Relaxed structures: Be2SSe

The amount of As in Be2SSe was varied, by putting it in place of one S atom in cells of 64, 32 and 16 atoms. In each cell the atoms and the lattice relaxed.

Be2SSe (P-4m2), relaxed in PBEsol+D4 (our DFT code):
{"group": "P-4m2", "cell": {"a": 3.505, "c": 4.953}, "sites": [["Be", "2g", 0, 0.5, 0.2641], ["S", "1c", 0.5, 0.5, 0.5], ["Se", "1a", 0, 0, 0]]}

Be2SSe (P-4m2), relaxed in GAM (VASP):
{"group": "P-4m2", "cell": {"a": 3.597, "c": 5.082}, "sites": [["Be", "2g", 0, 0.5, 0.2651], ["S", "1c", 0.5, 0.5, 0.5], ["Se", "1a", 0, 0, 0]]}

Be2SSe (P-4m2), relaxed in r2SCAN+D3(BJ) (our DFT code):
{"group": "P-4m2", "cell": {"a": 3.528, "c": 4.985}, "sites": [["Be", "2g", 0, 0.5, 0.2635], ["S", "1c", 0.5, 0.5, 0.5], ["Se", "1a", 0, 0, 0]]}

Be2SSe (P-4m2), relaxed in PBEsol0 (our DFT code):
{"group": "P-4m2", "cell": {"a": 3.516, "c": 4.969}, "sites": [["Be", "2g", 0, 0.5, 0.2635], ["S", "1c", 0.5, 0.5, 0.5], ["Se", "1a", 0, 0, 0]]}

As substituting for S in Be2SSe (P-4m2), 6.25% As, spin-polarized, relaxed in r2SCAN (our DFT code):
{"group": "I-42m", "cell": {"a": 10.078, "c": 20.004}, "sites": [["As", "2b", 0, 0, 0.5], ["Be", "8i", 0.1232, 0.1232, 0.0594], ["Be", "8i", 0.1243, 0.1243, 0.31], ["Be", "8i", 0.1251, 0.1251, 0.8088], ["Be", "8i", 0.1344, 0.1344, 0.5582], ["Be", "16j", 0.1239, 0.3749, 0.9405], ["Be", "16j", 0.1247, 0.3747, 0.1912], ["S", "2a", 0, 0, 0], ["S", "4c", 0, 0.5, 0], ["S", "4d", 0, 0.5, 0.25], ["S", "4e", 0, 0, 0.2505], ["S", "8i", 0.2451, 0.2451, 0.9992], ["S", "8i", 0.2496, 0.2496, 0.2503], ["Se", "16j", 0.0002, 0.2497, 0.1255], ["Se", "16j", 0.0008, 0.2509, 0.6247]]}

As substituting for S in Be2SSe (P-4m2), 6.25% As, spin-polarized, relaxed in PBEsol (GPAW):
{"group": "I-42m", "cell": {"a": 10.039, "c": 19.909}, "sites": [["As", "2b", 0, 0, 0.5], ["Be", "8i", 0.1231, 0.1231, 0.0593], ["Be", "8i", 0.1243, 0.1243, 0.3099], ["Be", "8i", 0.1251, 0.1251, 0.8087], ["Be", "8i", 0.1343, 0.1343, 0.5582], ["Be", "16j", 0.1239, 0.3749, 0.9407], ["Be", "16j", 0.1248, 0.3747, 0.1914], ["S", "2a", 0, 0, 0], ["S", "4c", 0, 0.5, 0], ["S", "4d", 0, 0.5, 0.25], ["S", "4e", 0, 0, 0.2504], ["S", "8i", 0.2449, 0.2449, 0.9991], ["S", "8i", 0.2496, 0.2496, 0.2504], ["Se", "16j", 0.0002, 0.2497, 0.1255], ["Se", "16j", 0.0008, 0.2508, 0.6247]]}

As substituting for S in Be2SSe (P-4m2), 6.25% As, spin-polarized, relaxed in PBEsol+D4 (our DFT code):
{"group": "I-42m", "cell": {"a": 9.955, "c": 19.757}, "sites": [["As", "2b", 0, 0, 0.5], ["Be", "8i", 0.1232, 0.1232, 0.0592], ["Be", "8i", 0.1244, 0.1244, 0.3097], ["Be", "8i", 0.1251, 0.1251, 0.8086], ["Be", "8i", 0.1337, 0.1337, 0.5584], ["Be", "16j", 0.1241, 0.3749, 0.9408], ["Be", "16j", 0.1247, 0.3747, 0.1914], ["S", "2a", 0, 0, 0], ["S", "4c", 0, 0.5, 0], ["S", "4d", 0, 0.5, 0.25], ["S", "4e", 0, 0, 0.2504], ["S", "8i", 0.2452, 0.2452, 0.9992], ["S", "8i", 0.2496, 0.2496, 0.2503], ["Se", "16j", 0.0002, 0.2498, 0.1254], ["Se", "16j", 0.0006, 0.2508, 0.6248]]}

As substituting for S in Be2SSe (P-4m2), 6.25% As, spin-polarized, relaxed in GAM (VASP):
{"group": "I-42m", "cell": {"a": 10.219, "c": 20.29}, "sites": [["As", "2b", 0, 0, 0.5], ["Be", "8i", 0.1232, 0.1232, 0.0589], ["Be", "8i", 0.1243, 0.1243, 0.3094], ["Be", "8i", 0.1252, 0.1252, 0.8083], ["Be", "8i", 0.1348, 0.1348, 0.5579], ["Be", "16j", 0.1238, 0.3749, 0.9409], ["Be", "16j", 0.1246, 0.3747, 0.1917], ["S", "2a", 0, 0, 0], ["S", "4c", 0, 0.5, 0], ["S", "4d", 0, 0.5, 0.25], ["S", "4e", 0, 0, 0.2504], ["S", "8i", 0.2451, 0.2451, 0.9992], ["S", "8i", 0.2496, 0.2496, 0.2503], ["Se", "16j", 0.0001, 0.2497, 0.1255], ["Se", "16j", 0.0007, 0.251, 0.6248]]}

As substituting for S in Be2SSe (P-4m2), 6.25% As, spin-polarized, relaxed in r2SCAN+D3(BJ) (our DFT code):
{"group": "I-42m", "cell": {"a": 10.022, "c": 19.891}, "sites": [["As", "2b", 0, 0, 0.5], ["Be", "8i", 0.1232, 0.1232, 0.0594], ["Be", "8i", 0.1244, 0.1244, 0.3099], ["Be", "8i", 0.1251, 0.1251, 0.8088], ["Be", "8i", 0.1343, 0.1343, 0.5583], ["Be", "16j", 0.1239, 0.3748, 0.9406], ["Be", "16j", 0.1247, 0.3747, 0.1912], ["S", "2a", 0, 0, 0], ["S", "4c", 0, 0.5, 0], ["S", "4d", 0, 0.5, 0.25], ["S", "4e", 0, 0, 0.2504], ["S", "8i", 0.2451, 0.2451, 0.9992], ["S", "8i", 0.2496, 0.2496, 0.2504], ["Se", "16j", 0.0002, 0.2497, 0.1255], ["Se", "16j", 0.0008, 0.2508, 0.6247]]}

As substituting for S in Be2SSe (P-4m2), 6.25% As, spin-polarized, relaxed in HSE06 (our DFT code):
{"group": "I-42m", "cell": {"a": 10.044, "c": 19.945}, "sites": [["As", "2b", 0, 0, 0.5], ["Be", "8i", 0.1231, 0.1231, 0.0593], ["Be", "8i", 0.1243, 0.1243, 0.3099], ["Be", "8i", 0.1251, 0.1251, 0.8087], ["Be", "8i", 0.1349, 0.1349, 0.5585], ["Be", "16j", 0.1239, 0.3749, 0.9406], ["Be", "16j", 0.1247, 0.3748, 0.1913], ["S", "2a", 0, 0, 0], ["S", "4c", 0, 0.5, 0], ["S", "4d", 0, 0.5, 0.25], ["S", "4e", 0, 0, 0.2504], ["S", "8i", 0.245, 0.245, 0.9991], ["S", "8i", 0.2496, 0.2496, 0.2504], ["Se", "16j", 0.0002, 0.2497, 0.1255], ["Se", "16j", 0.0009, 0.2509, 0.6247]]}

As substituting for S in Be2SSe (P-4m2), 6.25% As, spin-polarized, relaxed in PBEsol0 (our DFT code):
{"group": "I-42m", "cell": {"a": 9.991, "c": 19.823}, "sites": [["As", "2b", 0, 0, 0.5], ["Be", "8i", 0.123, 0.123, 0.0594], ["Be", "8i", 0.1243, 0.1243, 0.31], ["Be", "8i", 0.1251, 0.1251, 0.8087], ["Be", "8i", 0.1352, 0.1352, 0.5583], ["Be", "16j", 0.1238, 0.3749, 0.9405], ["Be", "16j", 0.1248, 0.3748, 0.1913], ["S", "2a", 0, 0, 0], ["S", "4c", 0, 0.5, 0], ["S", "4d", 0, 0.5, 0.25], ["S", "4e", 0, 0, 0.2505], ["S", "8i", 0.2447, 0.2447, 0.999], ["S", "8i", 0.2495, 0.2495, 0.2504], ["Se", "16j", 0.0002, 0.2497, 0.1255], ["Se", "16j", 0.0009, 0.2508, 0.6246]]}

As substituting for S in Be2SSe (P-4m2), 12.5% As, relaxed in r2SCAN (our DFT code):
{"group": "I-42m", "cell": {"a": 10.077, "c": 10.043}, "sites": [["As", "2b", 0, 0, 0.5], ["Be", "8i", 0.1236, 0.1236, 0.8811], ["Be", "8i", 0.1307, 0.1307, 0.3804], ["Be", "16j", 0.1246, 0.3752, 0.6176], ["S", "2a", 0, 0, 0], ["S", "4c", 0, 0.5, 0], ["S", "8i", 0.2471, 0.2471, 0.0003], ["Se", "16j", 0.0001, 0.2511, 0.7502]]}

As substituting for S in Be2SSe (P-4m2), 12.5% As, relaxed in PBEsol (GPAW):
{"group": "I-42m", "cell": {"a": 10.036, "c": 10.002}, "sites": [["As", "2b", 0, 0, 0.5], ["Be", "8i", 0.1235, 0.1235, 0.8813], ["Be", "8i", 0.131, 0.131, 0.3802], ["Be", "16j", 0.1246, 0.3752, 0.6172], ["S", "2a", 0, 0, 0], ["S", "4c", 0, 0.5, 0], ["S", "8i", 0.2469, 0.2469, 0.0003], ["Se", "16j", 0.0001, 0.2511, 0.7502]]}

As substituting for S in Be2SSe (P-4m2), 12.5% As, relaxed in PBEsol+D4 (our DFT code):
{"group": "I-42m", "cell": {"a": 9.953, "c": 9.919}, "sites": [["As", "2b", 0, 0, 0.5], ["Be", "8i", 0.1234, 0.1234, 0.8813], ["Be", "8i", 0.1311, 0.1311, 0.3803], ["Be", "16j", 0.1246, 0.3752, 0.6171], ["S", "2a", 0, 0, 0], ["S", "4c", 0, 0.5, 0], ["S", "8i", 0.2469, 0.2469, 0.0003], ["Se", "16j", 0.0001, 0.2511, 0.7502]]}

As substituting for S in Be2SSe (P-4m2), 12.5% As, relaxed in GAM (VASP):
{"group": "I-42m", "cell": {"a": 10.231, "c": 10.175}, "sites": [["As", "2b", 0, 0, 0.5], ["Be", "8i", 0.1233, 0.1233, 0.8819], ["Be", "8i", 0.1319, 0.1319, 0.382], ["Be", "16j", 0.1246, 0.3753, 0.1168], ["S", "2a", 0, 0, 0], ["S", "4c", 0, 0.5, 0], ["S", "8i", 0.2464, 0.2464, 0.0005], ["Se", "16j", 0, 0.251, 0.2502]]}

As substituting for S in Be2SSe (P-4m2), 12.5% As, relaxed in r2SCAN+D3(BJ) (our DFT code):
{"group": "I-42m", "cell": {"a": 10.02, "c": 9.986}, "sites": [["As", "2b", 0, 0, 0.5], ["Be", "8i", 0.1235, 0.1235, 0.8811], ["Be", "8i", 0.1308, 0.1308, 0.3804], ["Be", "16j", 0.1246, 0.3752, 0.6175], ["S", "2a", 0, 0, 0], ["S", "4c", 0, 0.5, 0], ["S", "8i", 0.2471, 0.2471, 0.0003], ["Se", "16j", 0.0001, 0.2511, 0.7502]]}

As substituting for S in Be2SSe (P-4m2), 25% As, spin-polarized, relaxed in r2SCAN (our DFT code):
{"group": "I-4m2", "cell": {"a": 7.193, "c": 9.973}, "sites": [["As", "2d", 0, 0.5, 0.75], ["Be", "8i", 0, 0.2386, 0.8684], ["Be", "8i", 0, 0.2517, 0.3689], ["S", "2c", 0, 0.5, 0.25], ["S", "4e", 0, 0, 0.2519], ["Se", "8g", 0.2496, 0.2496, 0]]}

As substituting for S in Be2SSe (P-4m2), 25% As, spin-polarized, relaxed in PBEsol (GPAW):
{"group": "I-4m2", "cell": {"a": 7.165, "c": 9.926}, "sites": [["As", "2d", 0, 0.5, 0.75], ["Be", "8i", 0, 0.2385, 0.8687], ["Be", "8i", 0, 0.2516, 0.3686], ["S", "2c", 0, 0.5, 0.25], ["S", "4e", 0, 0, 0.2521], ["Se", "8g", 0.2497, 0.2497, 0]]}

As substituting for S in Be2SSe (P-4m2), 25% As, spin-polarized, relaxed in PBEsol+D4 (our DFT code):
{"group": "I-4m2", "cell": {"a": 7.106, "c": 9.842}, "sites": [["As", "2d", 0, 0.5, 0.75], ["Be", "8i", 0, 0.2385, 0.8687], ["Be", "8i", 0, 0.2516, 0.3684], ["S", "2c", 0, 0.5, 0.25], ["S", "4e", 0, 0, 0.2521], ["Se", "8g", 0.2497, 0.2497, 0]]}

As substituting for S in Be2SSe (P-4m2), 25% As, spin-polarized, relaxed in GAM (VASP):
{"group": "I-4m2", "cell": {"a": 7.304, "c": 10.116}, "sites": [["As", "2d", 0, 0.5, 0.75], ["Be", "8i", 0, 0.2374, 0.8674], ["Be", "8i", 0, 0.2519, 0.3681], ["S", "2c", 0, 0.5, 0.25], ["S", "4e", 0, 0, 0.2522], ["Se", "8g", 0.2496, 0.2496, 0]]}

As substituting for S in Be2SSe (P-4m2), 25% As, spin-polarized, relaxed in r2SCAN+D3(BJ) (our DFT code):
{"group": "I-4m2", "cell": {"a": 7.153, "c": 9.913}, "sites": [["As", "2d", 0, 0.5, 0.75], ["Be", "8i", 0, 0.2386, 0.8684], ["Be", "8i", 0, 0.2517, 0.3689], ["S", "2c", 0, 0.5, 0.25], ["S", "4e", 0, 0, 0.252], ["Se", "8g", 0.2496, 0.2496, 0]]}

As substituting for S in Be2SSe (P-4m2), 25% As, spin-polarized, relaxed in HSE06 (our DFT code):
{"group": "I-4m2", "cell": {"a": 7.176, "c": 9.931}, "sites": [["As", "2d", 0, 0.5, 0.75], ["Be", "8i", 0, 0.2375, 0.8684], ["Be", "8i", 0, 0.2519, 0.369], ["S", "2c", 0, 0.5, 0.25], ["S", "4e", 0, 0, 0.2524], ["Se", "8g", 0.2495, 0.2495, 0]]}

As substituting for S in Be2SSe (P-4m2), 25% As, spin-polarized, relaxed in PBEsol0 (our DFT code):
{"group": "I-4m2", "cell": {"a": 7.136, "c": 9.865}, "sites": [["As", "2d", 0, 0.5, 0.75], ["Be", "8i", 0, 0.2375, 0.8684], ["Be", "8i", 0, 0.2519, 0.369], ["S", "2c", 0, 0.5, 0.25], ["S", "4e", 0, 0, 0.2525], ["Se", "8g", 0.2495, 0.2495, 0]]}
